Relaxed structures: amorphous SiO2/HfO2 with an oxide layer of 75% Cs and 25% B

Each slab has the added oxide between SiO2 below and HfO2 above. Learned potentials melted, quenched and relaxed it. DFT then relaxed only its middle, for up to 12 steps.

A slab (B2Cs6Hf24O102Si24), relaxed in r2SCAN:
158
Lattice="10.5 0 0 0 10.5 0 0 0 30" pbc="T T F"
O 3.771 7.743 5.268
O 9.585 5.311 5.371
O 9.933 0.17 5.546
O 9.465 2.635 5.494
O 1.26 6.575 5.545
O 5.697 9.625 5.548
O 1.648 9.165 5.646
O 7.476 1.032 5.909
O 9.752 8.157 5.924
O 6.062 6.858 6.039
Si 2.315 7.725 5.964
Si 10.224 6.617 6.109
Si 5.131 8.196 6.055
O 4.958 1.707 6.245
Si 9.016 1.282 6.262
Si 9.757 3.975 6.299
Si 0.182 9.459 6.262
Si 6.038 0.501 6.371
O 5.662 4.224 6.613
O 0.708 3.971 7.016
Si 4.71 3.021 7.183
O 3.136 3.356 7.211
Si 5.891 5.716 7.213
O 8.655 4.036 7.488
O 2.402 7.455 7.574
O 4.741 8.423 7.625
O 9.818 6.382 7.681
O 0.458 9.829 7.837
O 6.136 0.165 7.931
O 9.345 1.273 7.883
Si 1.774 3.389 8.082
O 4.539 5.926 8.105
O 7.151 5.95 8.202
Si 8.667 5.42 8.322
Si 3.788 7.325 8.381
O 1.317 1.88 8.512
Si 0.189 0.711 8.671
O 5.104 2.772 8.727
O 1.618 4.367 9.326
Si 6.757 10.49 9.416
O 9.125 5.347 9.879
O 3.259 7.539 9.896
O 7.424 1.425 9.959
O 8.122 9.721 10.031
O 10.296 0.486 10.178
Cs 0.348 8.001 10.226
O 5.518 9.824 10.228
Si 4.902 2.856 10.371
Si 8.724 0.686 10.688
O 3.392 3.297 10.745
Si 1.967 4.032 10.885
O 6.008 3.823 11.003
O 4.779 6.018 11.035
O 5.026 1.538 11.287
Si 3.353 6.651 11.288
Si 8.772 5.412 11.49
O 2.182 5.532 11.473
O 0.847 3.138 11.609
O 7.272 5.966 11.583
Si 5.231 0.016 11.678
Si 5.887 5.196 11.857
O 9.104 1.429 12.056
O 8.963 3.969 12.148
O 9.647 6.535 12.275
O 3.963 9.966 12.47
Si 10.007 2.773 12.583
O 3.186 7.554 12.582
O 6.568 10.188 12.584
B 6.788 8.897 13.064
O 8.034 8.427 13.196
O 5.652 8.113 13.345
O 5.517 5.156 13.397
Si 4.012 8.651 13.468
Si 9.143 7.261 13.711
O 10.341 2.581 14.09
O 8.244 6.089 14.439
O 10.289 7.847 14.57
Hf 6.359 6.396 14.852
O 3.519 8.843 14.912
Cs 0.934 10.296 15.414
Cs 7.607 2.261 15.577
O 6.582 8.067 15.89
O 5.911 5.102 16.206
Cs 3.003 3.362 16.745
Cs 9.899 5.526 17.024
Cs 2.879 7.194 17.215
O 6.446 0.284 17.628
Hf 6.689 8.794 17.726
Hf 6.205 5.005 18.216
O 7.392 6.708 18.288
O 7.795 3.751 18.39
O 2.046 1.317 18.517
O 5.057 8.371 18.627
O 5.065 3.055 18.725
O 2.076 9.487 18.77
B 2.74 0.183 18.86
O 4.396 5.428 18.873
O 1.009 3.831 19.236
O 8.165 8.938 19.165
Hf 6 1.35 19.288
O 4.01 0.257 19.425
O 0.905 6.941 19.531
O 8.038 1.442 19.714
Hf 1.101 2.054 20.176
Hf 7.947 6.899 20.237
O 6.62 5.178 20.334
O 0.014 0.131 20.356
Hf 8.08 3.57 20.379
O 9.266 5.364 20.431
Hf 1.032 8.754 20.372
Hf 4.386 4.196 20.486
Hf 4.734 9.018 20.484
Hf 0.944 5.262 20.607
Hf 8.438 10.209 20.655
O 6.266 10.376 20.673
O 2.845 2.605 20.983
O 6.207 2.748 21.004
O 2.841 5.325 20.996
O 9.883 2.767 21.057
O 6.315 7.812 21.055
O 9.598 8.138 21.06
O 2.876 8.32 21.05
O 1.052 4.045 22.643
O 4.558 4.044 22.637
O 8.056 4.045 22.64
O 1.057 9.296 22.653
O 4.559 9.297 22.653
O 8.061 9.299 22.654
O 1.057 1.518 22.84
O 4.557 1.517 22.84
O 8.057 1.518 22.847
O 1.059 6.77 22.841
O 4.558 6.77 22.836
O 8.058 6.773 22.842
Hf 2.807 2.634 23.123
Hf 6.307 2.633 23.125
Hf 9.806 2.636 23.129
Hf 2.809 7.887 23.134
Hf 6.308 7.888 23.133
Hf 9.809 7.888 23.135
Hf 8.057 0.05 24.24
Hf 1.057 0.052 24.236
Hf 4.556 0.052 24.237
Hf 1.057 5.299 24.227
Hf 4.557 5.297 24.222
Hf 8.056 5.297 24.225
O 2.808 4.006 24.593
O 6.306 4.003 24.594
O 9.803 4.005 24.6
O 2.807 9.258 24.607
O 6.309 9.255 24.609
O 9.81 9.258 24.61
O 2.807 1.201 24.658
O 6.304 1.199 24.661
O 9.808 1.201 24.662
O 2.809 6.446 24.655
O 6.305 6.445 24.654
O 9.807 6.446 24.655

A slab (B2Cs6Hf24O102Si24), relaxed in r2SCAN:
158
Lattice="10.5 0 0 0 10.5 0 0 0 30" pbc="T T F"
O 0.125 0.099 5.203
O 0.422 7.996 5.261
O 2.744 9.601 5.41
O 8.546 9.056 5.507
O 8.246 1.367 5.628
Si 1.164 9.407 5.669
O 7.656 3.997 5.812
O 8.871 6.288 5.771
Si 9.131 0.048 5.91
Si 9.46 7.758 5.991
O 6.388 6.367 6.347
O 4.395 0.877 6.36
O 4.925 8.612 6.425
Si 7.702 5.45 6.546
Si 7.792 2.586 6.617
Si 3.871 9.848 6.595
O 3.899 6.18 7.068
Si 5.206 7.167 7.108
O 3.931 3.467 7.171
O 6.352 2.299 7.271
O 1.158 9.436 7.281
Si 4.771 2.083 7.403
O 9.299 10.493 7.54
O 9.624 7.905 7.626
O 8.867 2.793 7.829
Si 3.706 4.853 8.003
Si 10.282 9.322 8.087
O 7.91 5.144 8.152
O 3.472 9.816 8.183
O 2.251 5.004 8.702
O 5.641 7.363 8.673
O 4.45 1.598 8.916
Si 8.786 3.986 8.94
O 1.294 2.26 9.052
O 10.318 4.484 9.136
O 4.754 5.006 9.274
O 1.014 7.838 9.309
O 0.196 10.201 9.408
Si 3.919 0.18 9.456
Si 1.253 3.846 9.456
Si 5.007 6.517 9.91
Si 1.075 0.902 9.971
O 5.255 10.077 10.106
Si 1.907 6.958 10.157
O 3.506 7.097 10.237
O 7.522 8.648 10.168
O 2.594 0.403 10.388
O 8.252 3.619 10.436
O 7.841 0.573 10.809
Si 6.684 9.883 10.813
O 1.676 3.845 11.009
B 8.558 8.215 10.977
O 0.094 1.174 11.268
O 5.829 6.561 11.287
O 9.546 9.076 11.364
Si 9.286 0.195 11.522
O 1.328 6.307 11.491
O 8.478 6.968 11.507
Si 8.52 3.927 12.047
O 9.98 4.553 12.24
Si 1.092 4.824 12.239
Si 7.131 6.501 12.308
O 6.297 9.483 12.313
O 7.338 4.916 12.546
Cs 4.243 3.108 12.725
O 9.072 0.285 13.111
O 8.333 2.694 13.071
O 4.026 0.197 13.29
Cs 1.704 9.138 13.324
O 1.847 4.672 13.579
Si 5.482 10.189 13.565
O 7.034 7.264 13.702
O 6.474 1.012 13.814
Si 8.069 1.301 13.869
O 5.572 9.098 14.788
Si 6.906 8.159 15.137
O 8.08 9.353 15.218
O 8.477 1.211 15.429
B 8.021 10.491 16.057
O 6.949 7.192 16.362
Cs 10.436 3.349 16.495
Cs 4.445 5.576 16.572
Cs 4.622 1.375 16.697
Cs 9.949 7.291 16.897
O 7.548 0.023 17.268
O 2.596 3.525 17.334
O 1.006 1.656 19.044
O 0.961 5.547 18.991
O 6.249 1.921 19.077
O 6.229 5.276 19.099
O 8.72 5.301 19.112
O 8.741 8.713 19.141
O 0.98 8.801 19.107
O 6.258 8.767 19.137
O 3.499 1.666 19.232
O 8.742 1.92 19.169
Hf 2.306 3.528 19.217
O 3.47 5.447 19.231
O 3.46 8.812 19.176
Hf 7.455 0.058 19.367
Hf 7.378 7.058 19.524
Hf 2.162 0.031 19.633
Hf 7.443 3.576 19.609
Hf 2.173 7.094 19.649
Hf 10.138 1.831 20.622
Hf 10.129 5.321 20.612
Hf 4.882 1.829 20.686
O 0.714 3.591 20.664
Hf 4.844 5.291 20.697
Hf 4.872 8.826 20.659
Hf 10.059 8.814 20.679
O 5.994 0.085 20.823
O 0.734 0.043 21.015
O 8.711 0.043 21.041
O 6.035 3.573 21.019
O 5.98 7.043 20.956
O 0.727 7.081 21.032
O 3.518 3.562 21.053
O 8.684 7.05 21.112
O 3.481 0.021 21.178
O 8.74 3.598 21.159
O 3.482 7.094 21.183
O 4.628 1.812 22.803
O 9.88 1.814 22.815
O 4.628 5.319 22.808
O 9.879 5.316 22.816
O 4.628 8.812 22.805
O 9.881 8.81 22.815
O 2.101 1.812 23.001
O 7.353 1.813 23.005
O 2.099 5.316 22.996
O 7.354 5.314 23.006
O 2.098 8.81 23.002
O 7.352 8.814 23.008
Hf 3.216 0.061 23.285
Hf 8.468 0.064 23.297
Hf 3.217 3.565 23.283
Hf 8.47 3.563 23.296
Hf 3.219 7.064 23.288
Hf 8.47 7.065 23.299
Hf 0.635 1.812 24.396
Hf 5.878 1.812 24.39
Hf 0.636 5.313 24.397
Hf 5.882 5.314 24.393
Hf 0.633 8.811 24.4
Hf 5.878 8.813 24.394
O 1.783 0.06 24.818
O 4.585 0.065 24.758
O 7.027 0.064 24.821
O 9.841 0.065 24.769
O 1.783 3.566 24.812
O 4.585 3.564 24.757
O 7.027 3.563 24.817
O 9.84 3.563 24.77
O 1.782 7.058 24.82
O 4.584 7.072 24.767
O 7.026 7.062 24.821
O 9.838 7.069 24.776

A slab (B2Cs6Hf24O102Si24), relaxed in r2SCAN:
158
Lattice="10.5 0 0 0 10.5 0 0 0 30" pbc="T T F"
O 7.008 1.477 5.271
O 7.602 4.289 5.304
O 7.91 9.407 5.356
O 3.692 1.853 5.471
O 8.846 6.849 5.529
O 3.615 4.779 5.572
O 2.352 7.379 5.647
O 5.194 10.15 5.675
O 0.074 8.82 5.88
Si 6.789 10.482 5.915
Si 7.038 2.917 6.041
O 2.514 9.981 5.973
Si 9.007 8.393 6.082
Si 3.836 0.393 6.225
Si 3.943 3.288 6.226
Si 7.943 5.652 6.176
Si 2.973 6.073 6.394
Si 1.629 8.667 6.368
O 6.534 6.389 6.489
O 5.534 3.272 6.582
O 1.665 5.462 7.145
O 8.116 2.613 7.207
O 4.109 6.675 7.4
O 2.869 3.189 7.455
O 8.678 5.124 7.54
O 6.96 10.434 7.536
O 8.649 8.45 7.681
O 3.984 0.674 7.831
O 0.127 3.354 7.759
Si 5.672 6.67 7.82
Si 1.584 4.051 7.923
O 1.655 8.47 7.994
Si 9.042 3.619 8.055
O 6.181 8.06 8.516
Si 7.398 9.168 8.456
O 5.913 5.393 8.788
Si 3.606 0.815 9.368
Si 1.452 9.248 9.415
O 2.108 0.226 9.459
O 1.606 4.547 9.486
O 8.846 3.126 9.576
O 10.389 9.48 9.68
O 3.535 2.349 9.905
O 7.819 9.57 9.944
O 6.137 3.041 10.088
Si 6.043 4.685 10.225
O 4.729 0.083 10.292
O 2.155 8.473 10.662
Si 9.209 9.78 10.741
Si 9.386 2.448 10.949
Si 4.692 2.895 10.898
Si 0.82 4.508 10.879
O 9.887 5.295 11.027
O 7.252 5.369 11.04
O 0.446 2.923 11.144
O 4.643 4.537 11.125
O 9.282 0.866 11.168
Si 4.953 0.249 11.934
Si 8.547 4.902 11.89
O 1.774 5.097 12.034
O 9.361 8.756 11.972
O 8.567 3.264 12.106
O 4.684 1.905 12.176
Si 2.488 8.854 12.22
O 3.594 9.985 12.509
O 6.245 10.297 12.663
O 2.955 7.424 12.865
O 1.167 9.424 12.985
Si 1.873 6.245 13.187
O 8.523 5.561 13.341
Si 10.295 8.527 13.325
O 0.451 6.991 13.378
Cs 1.637 2.396 13.831
Cs 6.461 7.939 14.338
O 2.389 5.392 14.468
B 8.267 5.138 14.637
O 9.517 8.968 14.598
Cs 7.874 1.074 14.796
O 7.115 4.468 14.911
B 3.619 5.069 15.076
O 4.091 3.787 15.158
O 9.158 5.494 15.592
Cs 4.17 0.806 15.722
O 4.351 6.012 15.729
Hf 5.699 4.461 16.339
O 1.495 2.072 16.638
O 6.276 9.671 16.818
Cs 0.459 9.896 16.879
O 6.247 2.709 17.089
O 6.838 6.031 17.14
Cs 1.931 6.685 17.212
Hf 8.843 5.882 17.513
O 9.631 7.517 18.218
Hf 0.962 2.807 18.268
O 9.915 4.388 18.341
O 9.93 1.395 18.51
O 2.352 4.287 18.487
O 5.099 4.578 18.593
O 4.62 7.914 18.617
Hf 5.918 9.665 18.637
O 4.62 0.845 18.663
Hf 6.024 2.406 19.037
Hf 6.01 6.453 19.026
O 7.148 0.653 19.334
O 7.89 5.792 19.468
O 7.126 8.202 19.53
O 2.132 2.123 19.773
O 2.332 9.579 19.832
O 7.691 3.009 19.996
Hf 3.475 4.536 20.033
Hf 8.95 1.111 20.121
Hf 9.015 7.86 20.129
O 2.494 6.293 20.176
Hf 3.376 0.749 20.273
Hf 9.142 4.393 20.295
Hf 3.428 8.012 20.306
O 4.716 2.71 20.623
O 9.705 9.693 20.566
O 4.981 6.161 20.715
O 10.166 2.721 20.765
O 10.049 6.21 20.776
O 4.812 9.639 20.756
O 3.619 0.949 22.366
O 8.869 0.931 22.366
O 3.62 4.443 22.359
O 8.869 4.432 22.36
O 8.869 7.935 22.364
O 3.619 7.951 22.363
O 0.899 0.942 22.562
O 6.149 0.94 22.559
O 0.898 4.439 22.561
O 6.148 4.44 22.555
O 0.897 7.944 22.563
O 6.148 7.943 22.557
Hf 5.033 2.69 22.845
Hf 10.284 2.689 22.847
Hf 5.037 6.191 22.841
Hf 10.287 6.189 22.846
Hf 5.032 9.692 22.848
Hf 10.283 9.691 22.85
Hf 2.374 4.442 23.948
Hf 7.621 4.434 23.945
Hf 2.371 7.945 23.95
Hf 7.62 7.935 23.948
Hf 2.369 0.945 23.953
Hf 7.618 0.935 23.95
O 3.667 2.698 24.321
O 8.914 2.683 24.318
O 3.67 6.195 24.314
O 8.918 6.179 24.319
O 3.665 9.696 24.323
O 8.914 9.68 24.324
O 1.224 2.694 24.378
O 6.472 2.688 24.372
O 1.229 6.194 24.372
O 6.476 6.188 24.369
O 1.222 9.697 24.379
O 6.471 9.688 24.376

A slab (B2Cs6Hf24O102Si24), relaxed in r2SCAN:
158
Lattice="10.5 0 0 0 10.5 0 0 0 30" pbc="T T F"
O 0.666 5.363 5.142
O 9.705 2.914 5.224
O 2.442 7.147 5.512
O 4.953 0.424 5.583
O 10.183 0.298 5.651
O 7.594 1.298 5.662
O 0.193 8.203 5.748
O 2.316 9.972 5.749
Si 9.18 1.547 6.001
Si 10.303 4.247 5.958
O 4.221 5.457 5.99
Si 0.956 6.766 5.965
O 5.508 2.968 6.118
O 4.506 8.368 6.211
Si 0.749 9.684 6.214
Si 6.073 1.426 6.265
O 6.653 5.391 6.256
Si 3.874 9.891 6.285
O 9.153 5.271 6.417
Si 3.725 6.947 6.448
Si 5.353 4.503 6.635
O 0.578 3.699 7.279
Si 7.882 5.614 7.261
O 9.308 1.839 7.599
O 0.909 6.389 7.565
O 6.154 0.969 7.831
O 0.769 9.697 7.848
O 3.804 10.355 7.85
O 7.91 7.113 7.912
O 3.369 6.848 8.044
O 5.13 4.514 8.256
Si 10.492 2.656 8.374
O 7.689 4.542 8.482
Si 4.909 0.551 8.799
O 1.204 1.643 8.752
Si 2.011 6.292 8.75
Si 0.885 0.097 9.161
Si 6.315 4.776 9.329
O 4.393 2.014 9.381
O 2.23 4.825 9.467
Si 7.755 7.197 9.505
O 9.901 3.38 9.697
O 6.429 6.305 9.904
O 10.005 0.19 10.047
O 1.521 7.233 9.975
O 9.089 6.484 10.122
O 7.707 8.671 10.127
O 1.966 9.956 10.144
O 5.196 10.251 10.184
O 6.113 3.782 10.552
Si 4.953 2.663 10.749
Si 2.413 4.396 11.029
Si 10.002 3.456 11.304
O 3.665 3.465 11.376
Si 9.864 0.458 11.636
O 1.082 3.69 11.64
Si 1.654 7.065 11.571
Si 9.236 6.311 11.717
O 5.642 1.651 11.79
Si 7.652 8.844 11.753
Si 2.144 9.921 11.753
O 2.613 5.785 11.883
Si 5.134 0.074 11.983
O 3.488 0.213 12.036
O 9.551 2.036 11.954
O 9.148 4.689 11.981
O 0.194 6.8 12.223
O 2.311 8.359 12.246
O 6.168 9.217 12.215
O 8.693 10.011 12.218
O 0.783 0.096 12.372
O 8.137 7.351 12.37
O 5.259 0.313 13.804
Cs 4.965 7.215 13.868
Cs 3.111 2.49 14.272
O 3.073 10.245 14.795
B 4.467 10.259 14.788
Cs 9.765 1.8 15.399
Cs 0.568 6.637 15.432
O 5.003 9.754 15.969
O 5.958 5.54 16.177
O 3.433 4.301 16.502
O 3.167 7.566 16.506
O 7.926 10.242 16.513
O 0.674 9.351 16.621
O 8.948 4.659 16.677
Hf 2.627 9.634 16.785
O 0.629 3.753 17.029
Cs 6.159 2.574 17.082
Hf 4.238 6.074 17.242
O 8.717 7.6 17.233
O 2.673 1.334 17.278
Hf 7.486 6.006 17.38
B 10.073 4.532 17.47
Hf 6.315 9.352 17.518
Hf 9.352 9.485 17.618
O 5.829 7.433 17.847
Hf 2.416 3.2 17.9
O 10.193 5.258 18.628
O 5.477 0.187 18.672
O 10.185 0.5 18.692
O 3.008 9.502 18.713
O 7.033 4.883 18.865
O 3.395 5.223 18.863
O 7.759 9.465 19.022
O 3.759 2.584 19.544
O 1.192 3.058 19.675
Hf 3.639 0.538 19.832
O 6.842 2.207 19.991
Cs 0.97 8.086 20.309
Hf 6.979 0.308 20.365
Hf 0.003 1.368 20.387
O 9.25 3.001 20.526
Hf 0.004 4.567 20.516
Hf 7.295 4.043 20.632
Hf 3.567 4.305 20.637
O 1.854 0.556 20.923
O 5.115 0.211 21.143
O 8.866 0.382 21.124
O 5.362 4.944 21.063
O 1.836 5.325 21.124
O 8.779 5.445 21.117
O 0.062 9.38 22.746
O 0.053 4.129 22.765
O 3.556 4.127 22.76
O 7.055 4.131 22.759
O 3.556 9.378 22.757
O 7.055 9.38 22.75
O 0.06 1.409 22.943
O 0.061 6.654 22.949
O 3.559 6.654 22.95
O 7.059 6.658 22.948
O 3.561 1.405 22.956
O 7.058 1.408 22.95
Hf 1.808 0.291 23.235
Hf 5.309 0.292 23.241
Hf 8.809 0.295 23.229
Hf 1.81 5.539 23.243
Hf 5.309 5.54 23.239
Hf 8.808 5.543 23.244
Hf 0.058 2.874 24.344
Hf 3.56 2.877 24.345
Hf 7.059 2.879 24.343
Hf 0.062 8.131 24.333
Hf 3.56 8.125 24.34
Hf 7.06 8.13 24.335
O 1.808 4.171 24.719
O 5.307 4.171 24.714
O 8.802 4.175 24.721
O 1.803 9.423 24.71
O 5.312 9.42 24.712
O 8.81 9.426 24.7
O 1.805 1.729 24.764
O 5.312 1.729 24.771
O 8.811 1.731 24.761
O 1.811 6.981 24.765
O 5.31 6.979 24.763
O 8.811 6.986 24.763

A slab (B2Cs6Hf24O102Si24), relaxed in r2SCAN:
158
Lattice="10.5 0 0 0 10.5 0 0 0 30" pbc="T T F"
O 9.567 7.525 5.12
O 6.724 8.22 5.099
O 1.742 6.793 5.576
O 4.538 7.1 5.62
Si 8.147 7.855 5.888
Si 5.357 8.448 6.037
Si 0.199 6.823 6.098
O 7.968 3.675 6.269
O 10.166 5.298 6.348
Si 3.17 6.574 6.348
O 4.016 9.436 6.379
O 5.403 3.307 6.549
O 6.979 1.038 6.561
O 3.407 5.007 6.6
O 7.877 6.436 6.733
O 8.493 9.266 6.67
Si 6.842 2.643 6.897
Si 8.683 5.002 6.954
O 6.141 8.973 7.394
Si 7.304 10.127 7.382
Si 4.506 4.257 7.515
O 0.11 7.643 7.5
O 3.148 7.397 7.753
Si 3.329 9.028 7.828
O 1.824 9.548 8.077
O 5.345 5.358 8.429
O 6.963 2.756 8.507
O 3.683 3.305 8.527
O 8.854 4.557 8.528
Si 0.592 8.653 8.664
O 7.638 0.006 8.908
O 4.172 9.455 9.143
O 10.077 9.801 9.148
O 9.391 1.949 9.154
Si 8.333 3.191 9.258
Si 9.056 0.428 9.562
O 0.887 7.795 10
Si 3.273 3.354 10.145
Si 5.191 5.695 10.054
O 4.521 7.186 10.336
Si 4.872 8.791 10.446
O 1.76 3.825 10.53
O 4.224 4.56 10.685
O 7.928 3.289 10.798
O 6.467 8.793 10.792
O 3.57 1.89 10.871
O 6.571 5.665 10.892
O 9.008 0.424 11.145
O 8.968 7.916 11.17
Si 0.023 7.442 11.33
O 0.268 5.88 11.615
O 4.175 9.746 11.571
O 1.748 0.181 11.864
Si 3.332 0.628 11.88
Si 0.99 4.373 11.907
Si 7.585 8.389 11.909
O 10.2 3.366 12.107
Si 8.607 3.338 12.258
Si 6.727 5.613 12.562
O 0.592 8.361 12.573
Si 8.728 0.469 12.707
O 8.051 4.685 12.944
O 7.172 7.185 12.894
O 7.762 9.678 12.936
Si 0.962 9.882 13.044
O 8.207 1.959 13.089
Cs 3.319 6.875 13.082
O 1.846 4.441 13.208
O 3.687 0.954 13.443
O 5.469 5.225 13.368
O 10.114 0.172 13.499
O 1.887 9.796 14.361
O 4.406 9.135 14.749
Si 3.443 10.35 14.672
Cs 10.358 5.815 15.117
Cs 4.266 3.6 15.321
Cs 6.813 8.295 15.77
O 3.212 0.689 16.083
Cs 0.512 2.244 16.172
Cs 2.817 7.484 16.639
O 1.981 4.752 16.956
O 8.503 5.06 17.08
O 6.011 5.213 17.128
B 3.913 0.64 17.303
O 5.18 0.214 17.351
B 7.281 5.453 17.501
O 3.216 0.995 18.459
O 0.209 3.487 18.765
O 3.869 3.54 18.758
O 7.353 6.172 18.763
O 0.316 8.782 18.83
O 7.407 8.815 18.788
O 0.241 0.762 18.907
Hf 2.015 4.724 18.858
O 0.275 6.033 18.876
O 3.774 6.118 18.918
O 7.435 0.792 19.006
O 7.252 3.665 19.003
O 3.758 8.989 18.965
Hf 5.426 4.744 19.179
Hf 9.13 4.712 19.155
Hf 5.752 9.968 19.184
Hf 1.94 9.963 19.345
Hf 9.089 9.989 19.37
Hf 3.74 2.209 20.34
Hf 0.284 2.185 20.392
Hf 7.271 2.237 20.421
Hf 0.331 7.317 20.408
Hf 3.775 7.428 20.433
Hf 7.328 7.383 20.409
O 2.03 3.262 20.512
O 5.613 8.485 20.607
O 5.403 0.743 20.705
O 5.457 3.265 20.693
O 9.063 3.262 20.667
O 2.006 8.534 20.743
O 9.061 8.514 20.719
O 2.029 6.03 20.835
O 5.597 5.989 20.825
O 9.013 5.977 20.823
O 2.079 0.749 20.86
O 9.1 0.738 20.925
O 0.284 1.891 22.53
O 3.795 1.892 22.527
O 7.289 1.898 22.527
O 0.292 7.14 22.523
O 3.787 7.143 22.525
O 7.288 7.146 22.522
O 0.29 4.611 22.718
O 3.788 4.613 22.715
O 7.289 4.618 22.723
O 0.287 9.863 22.72
O 3.788 9.865 22.724
O 7.287 9.868 22.719
Hf 2.038 0.477 23.01
Hf 5.538 0.483 23.012
Hf 9.037 0.483 23.011
Hf 2.039 5.729 23.006
Hf 5.538 5.732 23.005
Hf 9.04 5.73 23.005
Hf 0.288 3.144 24.113
Hf 3.789 3.146 24.11
Hf 7.288 3.145 24.114
Hf 0.287 8.391 24.108
Hf 3.787 8.392 24.111
Hf 7.287 8.396 24.107
O 2.04 1.849 24.48
O 9.036 1.85 24.488
O 5.542 1.851 24.488
O 2.039 4.291 24.536
O 5.536 4.294 24.534
O 9.039 4.293 24.537
O 2.038 7.097 24.48
O 5.537 7.1 24.48
O 9.04 7.099 24.477
O 2.035 9.539 24.539
O 5.538 9.541 24.537
O 9.036 9.54 24.535

A slab (B2Cs6Hf24O102Si24), relaxed in r2SCAN:
158
Lattice="10.5 0 0 0 10.5 0 0 0 30" pbc="T T F"
O 8.241 4.316 5.171
O 5.349 4.508 5.303
O 0.232 5.026 5.29
O 10.277 2.437 5.692
O 2.716 5.594 5.704
O 0.695 7.567 5.76
Si 9.689 3.949 5.876
O 0.072 10.287 5.939
Si 6.854 4.629 5.985
O 8.18 1.117 6.132
Si 1.188 6.043 6.107
O 2.595 9.152 6.119
Si 3.985 4.705 6.229
O 5.634 1.477 6.352
Si 0.996 9.025 6.427
Si 9.772 1.103 6.49
O 3.477 3.138 6.467
O 6.851 6.189 6.495
O 5.046 8.304 6.932
Si 7.044 1.832 7.047
O 6.988 3.467 7.137
Si 4.295 1.884 7.164
Si 3.743 9.258 7.268
Si 5.669 6.847 7.434
O 3.729 0.395 7.482
O 9.613 4.097 7.503
O 4.532 5.652 7.479
O 0.929 5.877 7.718
O 0.747 9.041 8.037
O 9.845 1.242 8.142
O 7.288 1.22 8.543
O 4.702 2.615 8.549
Si 10.188 5.199 8.542
O 3.22 8.6 8.661
O 8.946 6.193 8.826
O 6.398 7.083 8.859
Si 8.745 1.027 9.312
Si 1.693 8.925 9.362
Si 7.684 6.599 9.698
O 0.306 4.555 9.859
O 9.154 10.118 10.049
Si 4.161 2.746 10.076
O 2.67 3.389 10.165
O 0.532 8.137 10.265
O 2.005 10.198 10.347
O 8.634 2.125 10.47
O 7.228 5.281 10.489
O 4.107 1.224 10.634
O 8.232 7.829 10.567
Si 9.581 8.721 10.8
Si 1.248 3.736 10.875
O 5.167 3.657 10.965
O 2.771 6.889 11.341
Si 3.023 0.31 11.445
O 0.515 2.404 11.385
Si 6.046 4.909 11.501
O 5.114 6.252 11.606
Si 9.425 2.356 11.898
Cs 6.679 10.337 11.902
B 3.879 6.457 12.071
O 1.461 4.698 12.175
O 9.175 3.91 12.331
O 9.662 8.752 12.413
O 3.798 9.702 12.4
Si 1.882 6.194 12.572
O 2.582 1.18 12.777
O 6.722 4.62 12.928
O 9.081 1.325 13.018
O 8.745 6.349 13.113
O 3.387 6.053 13.331
Si 8.328 4.786 13.408
O 0.8 6.976 13.419
Si 9.723 7.581 13.59
Si 3.699 0.299 13.726
O 5.083 0.976 14.022
Cs 0.589 2.576 14.805
O 8.449 4.33 14.907
O 9.431 8.101 15.034
O 2.96 10.266 15.061
Cs 5.399 3.566 15.305
Cs 7.787 0.145 15.565
Cs 2.714 6.999 16.174
Cs 7.932 6.308 16.783
O 5.086 9.1 16.978
Hf 3.641 10.469 16.952
O 4.961 1.448 17.134
O 1.72 4.289 17.628
O 1.976 1.907 17.699
O 1.937 9.401 17.72
B 2.496 3.182 17.92
O 3.732 3.327 18.579
O 6.901 0.149 18.831
O 9.73 0.055 18.788
O 6.829 3.305 18.772
O 4.743 7.152 18.846
O 9.675 3.512 18.867
Hf 5.699 8.903 18.902
Hf 5.645 1.782 18.999
O 10.312 7.003 18.954
O 4.269 10.414 19.019
Hf 0.367 1.791 19.182
Hf 0.685 9.013 19.167
Hf 0.589 5.032 19.262
O 7.502 8.45 19.886
O 2.349 5.586 20.011
O 1.446 0.349 20.071
O 1.457 3.22 20.167
Hf 8.141 3.49 20.298
O 7.613 5.441 20.288
Hf 8.348 0.043 20.372
O 2.252 8.46 20.352
Hf 3.354 3.73 20.537
Hf 3.721 6.962 20.476
Hf 8.774 6.982 20.524
Hf 3.213 10.299 20.646
O 7.151 1.708 20.742
O 4.311 1.831 20.824
O 9.688 1.723 20.867
O 4.651 5.217 21.045
O 10.085 5.306 21.001
O 4.765 8.815 20.966
O 9.85 8.875 20.959
O 3.435 0.029 22.63
O 8.685 0.032 22.632
O 3.438 3.536 22.631
O 8.687 3.529 22.632
O 3.436 7.031 22.631
O 8.686 7.033 22.631
O 0.713 0.029 22.828
O 5.966 0.032 22.828
O 0.717 3.53 22.827
O 5.965 3.531 22.829
O 0.715 7.027 22.828
O 5.965 7.032 22.826
Hf 4.853 1.78 23.112
Hf 10.102 1.781 23.114
Hf 4.851 5.282 23.114
Hf 10.102 5.278 23.114
Hf 4.851 8.782 23.113
Hf 10.101 8.778 23.113
Hf 2.188 0.029 24.215
Hf 7.439 0.031 24.219
Hf 2.189 3.53 24.217
Hf 7.439 3.53 24.218
Hf 2.189 7.028 24.218
Hf 7.437 7.031 24.216
O 1.044 1.78 24.64
O 3.486 1.782 24.583
O 6.293 1.78 24.643
O 8.736 1.784 24.589
O 1.042 5.279 24.644
O 3.485 5.284 24.59
O 6.292 5.282 24.641
O 8.733 5.282 24.586
O 1.044 8.779 24.638
O 3.486 8.78 24.588
O 6.294 8.783 24.64
O 8.737 8.781 24.59
